Relaxed crystal structures

CuB2O4 (C2/c), relaxed in r2SCAN+U:
{"group": "C2/c", "cell": {"a": 9.884, "b": 5.33, "c": 4.545, "beta": 114.94}, "sites": [["Cu", "4e", 0.5, 0.8627, 0.25], ["B", "8f", 0.317, 0.6066, 0.637], ["O", "8f", 0.6502, 0.8595, 0.9592], ["O", "8f", 0.3675, 0.5911, -0.0129]]}

Cu2B2O5 (P-1), relaxed in r2SCAN+U:
{"group": "P-1", "cell": {"a": 2.954, "b": 6.778, "c": 9.591, "alpha": 113.71, "beta": 90.14, "gamma": 89.8}, "sites": [["Cu", "2i", 0.7382, 0.2363, 0.0964], ["Cu", "2i", 0.7549, 0.3482, 0.6387], ["B", "2i", 0.174, 0.1911, 0.8159], ["B", "2i", 0.825, 0.8131, 0.6515], ["O", "2i", -0.0152, 0.0213, 0.6924], ["O", "2i", 0.2441, 0.1725, 0.9507], ["O", "2i", 0.7692, 0.7255, 0.7573], ["O", "2i", 0.2565, 0.3718, 0.7895], ["O", "2i", 0.7455, 0.6952, 0.5017]]}

Cu3(BO3)2 (C2/m), relaxed in r2SCAN+U:
{"group": "C2/m", "cell": {"a": 18.199, "b": 2.907, "c": 4.907, "beta": 97.82}, "sites": [["Cu", "2a", 0, 0, 0], ["Cu", "4i", 0.1818, 0, 0.6267], ["B", "4i", 0.1399, 0.5, 0.1185], ["O", "4i", 0.065, 0.5, 0.1405], ["O", "4i", 0.19, 0.5, 0.3561], ["O", "4i", 0.1648, 0.5, 0.8683]]}

CuB2O4 (P42/mnm), relaxed in r2SCAN+U:
{"group": "P4_2/mnm", "cell": {"a": 3.527, "c": 9.172}, "sites": [["Cu", "2a", 0, 0, 0], ["B", "4d", 0, 0.5, 0.25], ["O", "8j", 0.249, 0.249, 0.1603]]}

Cu2SiO4 (R-3), relaxed in r2SCAN+U:
{"group": "R-3", "cell": {"a": 13.39, "c": 9.101}, "sites": [["Cu", "18f", 0.05, 0.2365, 0.0735], ["Cu", "18f", 0.0496, 0.2483, 0.4251], ["Si", "18f", 0.2209, 0.1752, 0.2453], ["O", "18f", 0.1146, 0.1928, 0.2915], ["O", "18f", 0.3214, 0.3051, 0.1874], ["O", "18f", 0.2657, 0.127, 0.3851], ["O", "18f", 0.1866, 0.0917, 0.1028]]}

Zn2SiO4 (R-3), no spin, relaxed in r2SCAN+U:
{"group": "R-3", "cell": {"a": 13.943, "c": 9.289}, "sites": [["Zn", "18f", 0.0171, 0.2094, 0.0844], ["Zn", "18f", 0.0223, 0.2145, 0.4183], ["Si", "18f", 0.2114, 0.1958, 0.2497], ["O", "18f", 0.105, 0.2156, 0.25], ["O", "18f", 0.3219, 0.3183, 0.2513], ["O", "18f", 0.2079, 0.1258, 0.3933], ["O", "18f", 0.2057, 0.1287, 0.1035]]}
